Relaxed structures from a DFT study of interstitial H in amorphous In-Ga-Zn oxide (In:Ga:Zn = 1:4:1)

They can include metastable forms and reference structures, such as a clean host or a free molecule. Learned potentials proposed many of the starting structures, and made any amorphous part.

A periodic cell (Ga48HIn12O102Zn12, charge +1), relaxed in r2SCAN:
175
Lattice="13.0809 0 0 0 13.0809 0 0 0 13.0809" pbc="T T T"
O 5.47 1.436 0.007
O 4.389 8.413 0.117
Ga 1.235 10.998 0.233
O 9.182 1.908 0.449
O 12.656 1.847 0.633
O 2.109 12.619 0.584
O 9.299 8.516 0.659
O 1.418 7.159 0.755
O 3.345 3.738 1.058
Ga 4.928 4.69 1.082
O 4.656 11.28 1.198
O 7.918 12.856 1.176
O 9.328 5.056 1.333
Zn 6.56 11.443 1.362
In 6.793 1.726 1.538
O 6.474 3.854 1.455
O 12.493 5.713 1.515
O 11.847 8.439 1.451
O 12.959 11.459 1.548
Ga 11.308 12.137 1.458
O 1.903 9.94 1.7
Ga 4.971 7.942 1.756
O 6.78 8.245 1.818
Ga 9.891 1.993 2.167
Ga 10.953 5.025 2.218
O 4.6 6.171 2.184
Ga 0.264 7.355 2.175
Ga 10.233 9.093 2.152
Ga 12.888 2.263 2.347
O 10.266 10.88 2.343
Ga 1.942 13.033 2.345
Ga 3.51 10.504 2.384
O 10.602 0.382 2.523
O 3.299 1.246 2.461
Zn 7.846 4.485 2.611
Ga 2.868 2.998 2.652
O 11.244 3.186 2.656
Zn 8.898 12.179 2.791
O 8.346 2.517 2.978
Zn 0.332 10.181 2.966
O 1.085 3.371 3.07
O 0.447 0.678 3.176
O 4.314 9.019 3.16
O 7.201 10.823 3.245
O 6.095 0.827 3.277
Ga 7.401 8.977 3.352
O 3.073 11.976 3.469
O 1.835 6.338 3.559
O 9.192 8.589 3.57
Ga 3.598 5.792 3.705
O 0.149 8.355 3.715
Ga 4.429 0.25 3.803
O 10.733 5.768 3.899
O 3.701 3.944 4.002
O 7.766 5.678 4.064
Zn 0.98 4.676 4.429
Zn 9.194 6.912 4.434
Zn 7.426 1.686 4.559
H 11.693 2.926 4.599
O 0.039 11.22 4.625
O 8.487 12.747 4.627
Ga 0.034 13.053 4.857
O 6.632 8.595 5
Ga 7.077 11.543 4.972
O 6.364 3.289 5.064
O 4.478 6.537 5.125
Ga 1.13 7.522 5.073
In 4.511 8.665 5.236
O 3.934 1.286 5.26
O 12.051 3.494 5.303
O 5.412 12.201 5.266
O 11.523 0.762 5.428
Ga 7.396 4.718 5.549
Ga 10.812 4.877 5.487
Ga 4.631 2.955 5.599
O 2.511 8.575 5.732
Ga 9.784 0.356 5.761
O 0.891 5.852 5.892
O 8.749 1.819 6.08
O 1.059 0.814 6.152
Ga 0.221 10.279 6.19
O 9.163 4.44 6.25
O 8.989 7.451 6.352
O 7.817 10.584 6.425
Ga 7.636 8.72 6.566
Ga 4.855 0.235 6.673
O 3.738 4.152 6.743
O 0.19 8.486 6.67
Ga 4.62 5.768 6.784
O 11.49 5.947 6.785
O 6.45 5.462 6.939
In 12.602 2.11 6.972
O 4.735 9.742 7.036
O 1.546 11.189 7.064
O 5.235 1.932 7.324
O 11.813 10.569 7.276
Ga 9.224 2.963 7.45
O 9.755 12.59 7.416
Ga 0.164 5.576 7.613
Zn 2.078 8.21 7.645
Ga 3.291 10.738 7.598
O 0.613 3.766 7.724
Ga 10.158 6.83 7.664
O 3.59 12.528 7.696
Ga 1.637 12.984 7.771
Ga 8.171 11.726 7.872
O 6.783 12.909 7.921
O 4.072 6.916 8.071
Ga 11.382 12.045 8.144
O 12.576 0.376 8.222
O 10.862 2.591 8.203
O 6.972 8.155 8.194
In 2.593 3.354 8.277
Zn 12.178 8.98 8.333
Ga 6.602 1.582 8.489
O 7.841 2.955 8.619
In 7.398 6.162 8.639
O 1.558 6.586 8.596
O 10.418 8.297 8.734
O 2.066 1.473 8.765
O 9.386 5.657 8.885
In 5.016 8.713 8.955
O 2.816 9.559 8.98
O 12.311 6.078 9.226
O 8.587 10.669 9.296
Ga 3.181 6.293 9.732
O 1.597 12.178 9.723
In 11.32 1.235 9.828
O 0.303 8.979 9.828
O 3.201 4.434 9.922
O 11.054 12.17 9.946
Ga 9.418 9.129 10.009
O 6.074 1.865 10.25
O 6.43 5.281 10.151
Ga 0.472 7.155 10.195
O 5.373 10.184 10.32
Ga 1.499 10.389 10.348
Zn 7.086 3.503 10.443
Ga 1.696 0.806 10.472
In 10.844 5.412 10.469
O 4.563 7.343 10.555
O 0.018 1.603 10.847
In 7.233 10.736 10.906
O 9.686 1.329 11.086
O 8.008 8.708 11.092
O 2.005 6.761 11.188
O 10.732 9.589 11.255
Ga 5.925 0.556 11.521
Ga 5.687 6.281 11.502
Ga 11.469 11.268 11.463
O 7.569 12.718 11.492
O 11.309 3.694 11.645
O 4.563 12.435 11.624
O 2.704 1.699 11.72
O 8.416 4.087 11.741
O 9.798 6.514 11.829
O 12.451 6.729 11.757
O 0.145 11.007 11.799
In 3.066 3.72 11.948
O 2.435 10.009 11.969
Ga 9.711 2.863 12.058
Ga 12.916 2.798 12.222
O 1.012 4.21 12.33
In 4.536 10.413 12.277
O 4.666 5.044 12.379
Ga 8.98 0.154 12.6
Zn 2.618 8.037 12.562
In 11.027 8.03 12.614
Ga 8.551 5.605 12.803
O 7.025 6.676 12.754
O 10.553 12.213 12.813
Ga 0.505 5.848 12.947
O 6.777 10.192 12.918
Zn 3.681 0.476 13.017
Ga 7.597 8.514 13.041

A periodic cell (Ga48HIn12O102Zn12, charge +1), relaxed in HSE06:
175
Lattice="13.0809 0 0 0 13.0809 0 0 0 13.0809" pbc="T T T"
O 5.479 1.406 0.012
O 4.359 8.419 0.13
Ga 1.232 11.03 0.233
O 9.219 1.893 0.433
O 12.662 1.888 0.628
O 9.279 8.515 0.641
O 2.107 12.643 0.601
O 1.379 7.168 0.765
O 3.335 3.733 1.066
Ga 4.917 4.681 1.088
O 4.661 11.267 1.182
O 7.912 12.865 1.169
O 9.316 5.057 1.346
Zn 6.565 11.433 1.344
O 11.798 8.437 1.435
Ga 11.292 12.119 1.448
O 6.447 3.831 1.478
O 12.461 5.719 1.516
O 12.93 11.426 1.522
In 6.773 1.713 1.55
O 1.911 9.977 1.698
Ga 4.957 7.938 1.756
O 6.762 8.243 1.81
Ga 0.186 7.382 2.141
Ga 10.193 9.094 2.136
Ga 9.897 1.982 2.153
Ga 10.937 5.01 2.233
O 4.608 6.164 2.19
Ga 12.897 2.265 2.345
O 10.24 10.874 2.327
Ga 3.526 10.508 2.378
Ga 1.984 13.055 2.361
O 10.604 0.372 2.509
O 3.318 1.264 2.506
Zn 7.834 4.471 2.616
Ga 2.874 3.009 2.672
O 11.244 3.175 2.656
Zn 8.891 12.186 2.784
O 8.347 2.5 2.953
Zn 0.355 10.194 2.967
O 1.089 3.362 3.085
O 0.461 0.674 3.165
O 4.316 9.021 3.161
O 7.195 10.816 3.241
O 6.104 0.826 3.291
Ga 7.378 8.972 3.344
O 9.165 8.572 3.549
O 3.107 11.982 3.463
O 1.888 6.322 3.6
Ga 3.64 5.782 3.731
O 0.164 8.345 3.692
Ga 4.445 0.256 3.832
O 10.719 5.747 3.915
O 3.715 3.939 4.023
O 7.765 5.658 4.08
Zn 1.01 4.69 4.428
Zn 9.185 6.907 4.434
Zn 7.439 1.698 4.556
H 11.661 2.917 4.613
O 0.066 11.228 4.622
O 8.5 12.725 4.628
Ga 0.043 13.059 4.849
Ga 1.148 7.512 5.049
O 6.62 8.606 4.997
Ga 7.088 11.533 4.966
O 6.371 3.289 5.087
O 4.507 6.535 5.152
In 4.506 8.658 5.234
O 3.952 1.278 5.29
O 12.015 3.475 5.322
O 5.437 12.206 5.279
O 11.531 0.741 5.428
Ga 10.806 4.873 5.508
Ga 4.65 2.941 5.638
Ga 7.397 4.718 5.571
O 2.516 8.561 5.722
Ga 9.795 0.338 5.751
O 0.851 5.866 5.891
O 8.774 1.807 6.062
O 1.053 0.819 6.154
Ga 0.247 10.294 6.186
O 9.16 4.431 6.269
O 8.976 7.457 6.353
O 7.814 10.575 6.425
Ga 7.619 8.716 6.563
Ga 4.888 0.225 6.692
O 0.204 8.507 6.659
O 3.754 4.14 6.777
Ga 4.626 5.762 6.808
O 11.468 5.953 6.801
In 12.602 2.108 6.973
O 6.454 5.452 6.966
O 4.723 9.722 7.037
O 1.58 11.207 7.04
O 5.277 1.917 7.326
O 11.85 10.599 7.271
Ga 9.23 2.938 7.44
O 9.76 12.57 7.401
Ga 0.148 5.591 7.615
Zn 2.074 8.209 7.637
Ga 3.304 10.741 7.605
O 0.597 3.779 7.718
Ga 10.145 6.854 7.667
O 3.614 12.526 7.705
Ga 1.673 12.995 7.754
Ga 8.179 11.717 7.865
O 6.795 12.896 7.929
O 4.055 6.909 8.081
Ga 11.393 12.063 8.136
O 12.571 0.396 8.225
O 10.864 2.576 8.197
O 6.946 8.145 8.184
In 2.56 3.388 8.289
Zn 12.187 8.996 8.313
Ga 6.62 1.562 8.506
O 7.869 2.918 8.626
O 1.542 6.593 8.601
O 2.075 1.492 8.745
In 7.391 6.175 8.65
O 10.417 8.331 8.713
O 9.376 5.706 8.906
In 5 8.702 8.957
O 2.812 9.566 8.976
O 12.303 6.095 9.235
O 8.577 10.676 9.3
Ga 3.161 6.303 9.744
O 1.605 12.196 9.706
In 11.323 1.237 9.822
O 0.303 8.999 9.822
O 3.166 4.445 9.938
O 11.067 12.175 9.936
Ga 9.434 9.155 10.003
O 6.442 5.269 10.148
Ga 0.463 7.179 10.196
O 6.099 1.845 10.261
O 5.375 10.149 10.331
Ga 1.498 10.409 10.345
Ga 1.685 0.828 10.444
Zn 7.104 3.493 10.434
In 10.843 5.425 10.465
O 4.572 7.318 10.549
O 0.015 1.626 10.834
In 7.224 10.722 10.902
O 9.695 1.327 11.073
O 8.033 8.717 11.085
O 1.992 6.794 11.188
O 10.745 9.596 11.254
Ga 5.943 0.54 11.528
Ga 5.682 6.249 11.496
Ga 11.479 11.277 11.455
O 7.578 12.694 11.499
O 11.301 3.701 11.618
O 4.583 12.418 11.614
O 2.702 1.71 11.693
O 8.409 4.069 11.764
O 9.805 6.49 11.844
O 12.442 6.75 11.761
O 0.157 11.045 11.786
Ga 9.717 2.856 12.044
In 3.048 3.723 11.957
O 2.429 10.032 11.968
Ga 12.909 2.816 12.209
O 1.004 4.228 12.333
In 4.531 10.403 12.274
O 4.662 5.021 12.383
Ga 8.986 0.152 12.595
In 10.997 8.032 12.6
Zn 2.583 8.062 12.583
O 7.027 6.668 12.732
Ga 8.549 5.592 12.808
O 10.55 12.206 12.803
Ga 0.482 5.859 12.948
O 6.767 10.175 12.902
Zn 3.675 0.466 12.97
Ga 7.584 8.504 13.024

A periodic cell (Ga48HIn12O102Zn12, charge -1), relaxed in r2SCAN:
175
Lattice="13.0809 0 0 0 13.0809 0 0 0 13.0809" pbc="T T T"
O 4.432 8.365 0.056
Ga 1.334 11.013 0.166
O 2.116 12.684 0.361
O 8.966 1.896 0.59
O 9.353 8.485 0.623
O 1.473 7.162 0.741
O 3.448 3.582 1.029
O 0.149 1.839 1.107
Ga 4.926 4.673 1.082
O 4.633 11.266 1.108
O 9.286 5.165 1.27
O 7.902 12.772 1.266
In 6.749 1.703 1.424
O 6.478 3.822 1.383
O 11.909 8.495 1.362
Zn 6.522 11.416 1.381
O 12.489 5.8 1.505
O 0.024 11.845 1.649
Ga 11.315 12.122 1.554
Ga 4.965 7.936 1.732
O 1.872 9.998 1.656
Ga 1.23 0.408 1.8
O 6.777 8.277 1.822
Ga 10.925 5.075 2.114
Ga 10.302 9.059 2.125
O 4.568 6.162 2.158
Ga 0.33 7.429 2.163
Ga 9.792 1.975 2.26
O 11.143 3.22 2.344
Ga 3.499 10.585 2.377
O 2.876 1.163 2.504
Zn 7.847 4.472 2.52
O 10.362 10.838 2.466
O 10.49 0.347 2.559
Ga 2.826 2.976 2.641
Zn 8.923 12.153 2.922
Ga 12.771 2.558 2.962
O 1.157 3.644 3.024
O 5.767 0.799 3.057
O 8.261 2.495 3.074
O 4.274 9.016 3.084
Zn 0.501 10.368 3.054
O 7.345 10.827 3.318
O 0.255 0.862 3.433
Ga 7.463 8.944 3.36
O 1.791 6.436 3.536
O 9.235 8.485 3.498
Ga 3.521 5.762 3.658
O 0.191 8.482 3.679
O 3.144 11.77 3.671
Ga 4.1 0.237 3.755
O 3.777 3.923 3.934
O 10.739 5.662 3.853
O 7.724 5.634 3.983
Zn 7.109 1.474 4.338
Zn 9.232 6.781 4.372
Zn 0.877 4.77 4.529
O 13.011 11.233 4.714
O 8.338 13.001 4.811
O 12.36 3.491 4.893
O 6.608 8.521 4.945
O 6.397 3.142 4.997
Ga 1.145 7.623 5.049
Ga 12.911 13.051 4.956
O 4.34 6.569 5.08
Ga 7.108 11.507 5.054
In 4.485 8.696 5.159
O 3.913 1.225 5.326
O 5.49 12.194 5.317
Ga 7.45 4.577 5.434
Ga 10.936 4.613 5.378
O 11.318 0.828 5.475
Ga 4.677 2.864 5.618
O 2.509 8.67 5.747
O 1.02 5.998 5.959
Ga 9.634 0.517 6.094
O 9.197 4.278 6.067
O 9.043 7.423 6.225
O 0.866 0.694 6.336
Ga 0.387 10.386 6.284
O 7.82 10.429 6.406
Ga 7.614 8.558 6.521
O 11.523 5.873 6.643
O 3.768 4.075 6.732
O 6.419 5.458 6.701
Ga 4.588 5.735 6.682
O 0.179 8.591 6.69
Ga 5.098 0.174 6.768
In 12.557 2.257 6.78
O 1.877 11.267 6.866
O 4.848 9.651 7.036
H 11.044 3.312 7.096
O 8.829 1.723 7.228
O 5.504 1.913 7.224
O 9.804 12.188 7.276
Ga 10.215 6.819 7.522
Ga 0.145 5.628 7.584
Zn 2.064 8.234 7.649
Ga 3.487 10.73 7.618
O 0.622 3.819 7.681
O 12.309 10.858 7.657
Ga 1.9 12.974 7.731
O 3.803 12.533 7.845
Ga 9.464 3.45 7.875
Ga 8.172 11.562 7.855
O 6.874 12.844 7.853
O 4.11 6.824 8.053
Ga 7.083 1.698 8.187
O 7.044 7.928 8.159
O 11.965 0.89 8.26
In 2.557 3.375 8.269
Ga 11.367 12.235 8.262
Zn 12.178 9.062 8.372
O 7.69 3.545 8.518
In 7.363 5.81 8.505
O 1.565 6.613 8.61
O 10.425 8.313 8.595
O 9.431 5.59 8.652
O 2.023 1.478 8.761
In 5.142 8.573 8.909
O 2.827 9.588 8.948
O 12.28 6.076 9.203
O 8.614 10.57 9.303
O 10.501 3.259 9.491
Ga 3.175 6.274 9.71
O 1.526 12.194 9.658
O 3.207 4.414 9.913
O 0.331 8.944 9.855
O 6.506 1.725 10.032
Ga 9.436 9.007 9.968
In 11.311 1.398 10.129
O 11.102 12.268 10.071
O 6.453 5.314 10.237
Ga 0.457 7.111 10.201
O 5.452 10.083 10.255
Ga 1.513 10.372 10.289
In 10.852 5.112 10.379
Ga 1.671 0.81 10.488
Zn 7.084 3.495 10.454
O 4.527 7.348 10.541
In 7.289 10.659 10.916
O 8.059 8.652 11.117
O 0.056 1.53 11.159
O 2.01 6.704 11.181
O 10.765 9.528 11.191
Ga 6.051 0.509 11.319
O 9.707 1.253 11.385
Ga 5.664 6.326 11.526
Ga 11.456 11.221 11.496
O 4.685 12.379 11.488
O 7.637 12.597 11.545
O 2.843 1.688 11.591
O 9.856 6.424 11.651
O 8.419 4.04 11.773
O 12.497 6.665 11.763
O 0.134 10.949 11.847
In 3.079 3.707 11.949
O 2.478 10.011 11.907
O 11.374 3.603 12.212
In 4.587 10.365 12.201
Ga 9.693 2.85 12.258
O 1.056 4.165 12.43
O 4.614 5.106 12.401
In 11.05 7.945 12.548
Zn 2.654 7.997 12.503
Ga 12.995 2.708 12.595
Ga 8.967 0.073 12.722
Ga 8.57 5.63 12.691
O 7.035 6.682 12.762
Zn 3.782 0.41 12.873
O 5.546 1.42 12.872
O 6.789 10.153 12.926
O 10.558 12.101 12.922
Ga 0.529 5.825 12.983
Ga 7.621 8.492 13.07

A periodic cell (Ga48HIn12O102Zn12, charge -1), relaxed in HSE06:
175
Lattice="13.0809 0 0 0 13.0809 0 0 0 13.0809" pbc="T T T"
O 4.415 8.37 0.066
Ga 1.348 11.036 0.161
O 2.124 12.703 0.364
O 8.979 1.884 0.579
O 9.349 8.479 0.618
O 1.462 7.155 0.764
O 3.435 3.581 1.028
O 0.149 1.851 1.097
Ga 4.912 4.665 1.086
O 4.644 11.242 1.098
O 9.279 5.162 1.286
O 7.905 12.772 1.257
In 6.747 1.7 1.419
O 6.457 3.809 1.397
O 11.888 8.492 1.362
Zn 6.531 11.408 1.363
O 12.467 5.805 1.516
O 0.027 11.861 1.643
Ga 11.319 12.123 1.551
Ga 4.958 7.933 1.731
O 1.881 10.026 1.652
Ga 1.227 0.425 1.793
O 6.77 8.269 1.817
Ga 10.913 5.071 2.137
Ga 10.285 9.059 2.119
Ga 9.79 1.968 2.25
O 4.565 6.158 2.158
Ga 0.293 7.443 2.151
O 11.136 3.217 2.355
Ga 3.514 10.584 2.375
O 10.488 0.344 2.548
O 2.856 1.175 2.525
Zn 7.832 4.461 2.527
O 10.365 10.834 2.45
Ga 2.817 2.987 2.646
Zn 8.926 12.148 2.911
O 5.76 0.806 3.04
Ga 12.771 2.563 2.952
O 1.149 3.645 3.03
O 8.253 2.477 3.053
O 4.278 9.012 3.087
Zn 0.511 10.377 3.051
O 7.354 10.818 3.318
O 0.241 0.871 3.424
Ga 7.451 8.939 3.354
O 9.221 8.474 3.483
O 1.807 6.419 3.568
Ga 4.098 0.253 3.748
Ga 3.532 5.757 3.668
O 0.209 8.48 3.669
O 3.182 11.77 3.667
O 3.774 3.923 3.935
O 10.732 5.653 3.874
O 7.73 5.611 4.003
Zn 7.1 1.463 4.324
Zn 9.226 6.781 4.382
Zn 0.867 4.777 4.538
O 13.02 11.25 4.708
O 8.349 12.994 4.805
O 12.356 3.497 4.91
O 6.601 8.53 4.942
O 6.404 3.129 5.016
Ga 1.155 7.618 5.041
Ga 7.125 11.501 5.049
Ga 12.91 13.065 4.95
O 4.355 6.559 5.09
In 4.481 8.678 5.157
O 3.927 1.223 5.326
O 5.525 12.211 5.319
Ga 10.939 4.617 5.406
O 11.319 0.825 5.48
Ga 7.45 4.566 5.454
Ga 4.688 2.852 5.641
O 2.516 8.653 5.745
O 0.981 6.013 5.97
Ga 9.637 0.506 6.089
O 9.198 4.275 6.089
O 9.035 7.441 6.231
O 0.857 0.695 6.341
Ga 0.381 10.407 6.278
O 7.819 10.427 6.41
Ga 7.596 8.56 6.521
O 3.775 4.064 6.747
O 6.415 5.437 6.719
Ga 4.587 5.728 6.693
O 11.504 5.877 6.678
O 0.185 8.619 6.681
Ga 5.113 0.163 6.773
In 12.561 2.259 6.78
O 1.875 11.27 6.863
O 4.835 9.636 7.03
H 11.054 3.317 7.094
O 8.825 1.707 7.22
O 5.51 1.898 7.231
O 9.803 12.188 7.279
Ga 10.194 6.838 7.531
Ga 0.135 5.629 7.603
Zn 2.047 8.238 7.646
Ga 3.482 10.723 7.606
O 12.301 10.881 7.643
O 0.622 3.821 7.678
Ga 1.913 12.978 7.722
O 3.806 12.522 7.827
Ga 9.455 3.416 7.866
Ga 8.175 11.56 7.853
O 6.88 12.837 7.86
O 4.095 6.815 8.056
O 7.011 7.914 8.143
Ga 7.085 1.685 8.192
O 11.94 0.912 8.258
In 2.546 3.387 8.274
Ga 11.367 12.253 8.26
Zn 12.19 9.084 8.357
O 7.696 3.533 8.516
In 7.353 5.808 8.511
O 1.549 6.621 8.616
O 10.44 8.326 8.601
O 2.038 1.485 8.745
O 9.408 5.634 8.675
In 5.126 8.566 8.905
O 2.827 9.594 8.941
O 12.289 6.055 9.241
O 8.606 10.574 9.304
O 10.488 3.262 9.479
Ga 3.164 6.28 9.713
O 1.537 12.207 9.653
O 0.337 8.958 9.846
O 3.177 4.421 9.919
O 6.53 1.706 10.034
Ga 9.46 9.036 9.968
In 11.313 1.411 10.128
O 11.126 12.279 10.069
O 6.452 5.291 10.229
Ga 0.455 7.127 10.213
In 10.818 5.113 10.35
O 5.458 10.049 10.268
Ga 1.522 10.382 10.285
Ga 1.671 0.827 10.467
Zn 7.101 3.482 10.451
O 4.545 7.323 10.528
In 7.285 10.639 10.914
O 0.06 1.551 11.14
O 8.094 8.659 11.115
O 2.014 6.73 11.178
O 10.778 9.544 11.201
Ga 6.076 0.49 11.318
O 9.713 1.249 11.376
Ga 5.666 6.296 11.517
Ga 11.474 11.235 11.496
O 4.709 12.364 11.483
O 7.652 12.569 11.544
O 2.84 1.706 11.572
O 9.886 6.395 11.678
O 8.424 4.033 11.785
O 12.519 6.724 11.79
O 0.148 10.968 11.846
O 2.482 10.026 11.904
In 3.061 3.719 11.951
O 11.372 3.589 12.194
In 4.587 10.354 12.199
Ga 9.697 2.841 12.251
O 1.048 4.181 12.44
O 4.616 5.087 12.402
Zn 2.634 8.006 12.524
In 11.04 7.955 12.544
Ga 12.994 2.717 12.585
Ga 8.975 0.067 12.715
Ga 8.581 5.621 12.701
O 7.048 6.676 12.736
Zn 3.785 0.415 12.831
O 5.572 1.401 12.864
O 6.789 10.135 12.914
O 10.569 12.109 12.919
Ga 0.509 5.833 12.999
Ga 7.622 8.482 13.06

A periodic cell (Ga48HIn12O102Zn12, charge +1), relaxed in r2SCAN:
175
Lattice="13.0809 0 0 0 13.0809 0 0 0 13.0809" pbc="T T T"
O 4.413 8.394 0.117
Ga 1.25 10.977 0.234
O 9.132 1.89 0.463
O 2.136 12.589 0.558
O 9.315 8.488 0.664
O 12.8 1.783 0.751
O 1.452 7.142 0.768
O 3.353 3.726 1.054
Ga 4.918 4.697 1.105
O 4.649 11.259 1.207
O 7.917 12.823 1.178
O 9.32 5.109 1.304
O 6.47 3.858 1.447
O 11.885 8.439 1.441
Zn 6.548 11.426 1.389
In 6.8 1.727 1.484
O 12.496 5.728 1.493
Ga 11.346 12.154 1.481
O 13.034 11.553 1.616
O 1.885 9.901 1.69
Ga 4.955 7.934 1.776
O 6.773 8.205 1.831
Ga 9.864 1.979 2.183
Ga 10.952 5.039 2.183
O 4.55 6.169 2.206
Ga 0.329 7.312 2.223
Ga 10.269 9.066 2.156
O 10.319 10.857 2.339
Ga 1.822 13.028 2.301
O 3.215 1.233 2.437
Ga 3.478 10.505 2.383
O 10.577 0.369 2.539
Ga 12.842 2.306 2.477
O 11.189 3.21 2.531
Ga 2.818 2.995 2.638
Zn 7.853 4.491 2.581
Zn 8.913 12.124 2.777
O 8.309 2.502 2.974
O 1.075 3.443 3.047
Zn 0.327 10.179 2.991
O 6.017 0.786 3.183
O 4.292 9.021 3.165
O 7.215 10.759 3.239
O 0.423 0.713 3.259
Ga 7.425 8.914 3.359
O 2.998 11.974 3.441
O 1.75 6.337 3.562
O 9.221 8.541 3.571
Ga 3.506 5.766 3.707
O 0.126 8.363 3.734
Ga 4.345 0.245 3.755
O 10.779 5.726 3.897
O 3.697 3.923 3.983
O 7.828 5.645 4.073
Zn 7.289 1.603 4.454
Zn 9.277 6.862 4.453
Zn 0.809 4.572 4.573
O 8.478 12.669 4.614
O 0.012 11.219 4.657
Ga 0.013 13.057 4.909
O 6.349 3.281 5.005
O 6.631 8.546 5.002
Ga 7.066 11.48 4.962
O 4.425 6.516 5.115
Ga 1.115 7.523 5.087
O 3.939 1.268 5.246
In 4.494 8.639 5.231
O 5.42 12.186 5.236
O 12.289 3.498 5.279
Ga 10.96 4.703 5.408
O 11.49 0.711 5.502
Ga 7.407 4.671 5.526
Ga 4.616 2.951 5.555
Ga 9.756 0.313 5.736
O 2.49 8.589 5.749
H 9 2.648 5.847
O 8.616 1.757 5.969
O 0.968 5.885 5.958
O 1.049 0.809 6.202
O 9.237 4.236 6.167
Ga 0.198 10.297 6.228
O 8.987 7.388 6.369
O 7.816 10.54 6.429
Ga 7.642 8.68 6.558
Ga 4.902 0.227 6.65
O 3.756 4.122 6.747
O 0.154 8.502 6.706
Ga 4.623 5.742 6.764
O 11.482 5.841 6.773
In 12.582 2.193 6.925
O 6.478 5.444 6.912
O 4.747 9.724 7.024
O 1.555 11.198 7.072
O 5.312 1.928 7.266
O 11.816 10.612 7.35
O 9.714 12.604 7.413
Ga 0.186 5.56 7.623
Ga 10.212 6.796 7.634
Ga 3.3 10.727 7.57
Zn 2.031 8.228 7.654
O 3.63 12.515 7.673
O 0.648 3.774 7.824
Ga 1.705 13 7.763
Ga 8.168 11.694 7.87
O 6.814 12.916 7.887
Ga 9.399 3.672 7.991
O 4.139 6.872 8.087
O 12.482 0.509 8.237
O 6.99 8.157 8.206
Ga 11.361 12.126 8.152
In 2.622 3.347 8.305
Ga 6.693 1.61 8.422
O 10.938 2.821 8.39
Zn 12.138 9 8.377
O 7.836 3.06 8.635
In 7.351 6.178 8.638
O 1.587 6.599 8.629
O 2.12 1.456 8.793
O 9.392 5.466 8.772
O 10.393 8.215 8.762
In 5.007 8.716 8.952
O 2.825 9.561 8.97
O 12.303 6.128 9.203
O 8.597 10.646 9.297
Ga 3.204 6.286 9.739
O 1.578 12.18 9.719
O 0.309 8.983 9.836
In 11.356 1.287 9.883
O 3.253 4.43 9.939
Ga 9.412 9.105 10.023
O 11.067 12.199 9.965
O 6.121 1.836 10.191
O 6.464 5.312 10.193
Ga 0.51 7.167 10.198
O 5.386 10.177 10.321
Ga 1.508 10.394 10.347
Ga 1.712 0.8 10.494
Zn 7.032 3.501 10.487
In 11.012 5.372 10.568
O 4.563 7.36 10.563
O 0.047 1.581 10.929
In 7.243 10.723 10.918
O 9.698 1.337 11.109
O 8.006 8.697 11.107
O 2.02 6.745 11.207
O 10.744 9.579 11.242
Ga 5.935 0.544 11.477
Ga 5.679 6.314 11.532
Ga 11.471 11.27 11.463
O 7.585 12.706 11.483
O 4.58 12.424 11.628
O 2.74 1.693 11.724
O 8.427 4.084 11.729
O 9.809 6.523 11.741
O 11.34 3.661 11.768
O 12.474 6.697 11.758
O 0.139 10.977 11.826
In 3.082 3.717 11.96
O 2.447 9.997 11.96
Ga 9.703 2.858 12.098
Ga 12.967 2.74 12.34
O 1.023 4.195 12.331
In 4.547 10.404 12.282
O 4.676 5.059 12.396
Ga 8.984 0.132 12.611
Zn 2.634 8.029 12.572
In 11.047 8.025 12.615
Ga 8.568 5.625 12.758
O 7.042 6.683 12.754
O 10.576 12.212 12.834
O 6.785 10.184 12.933
Zn 3.702 0.474 13.029
O 5.488 1.458 13.028
Ga 0.54 5.832 12.969
Ga 7.599 8.51 13.069
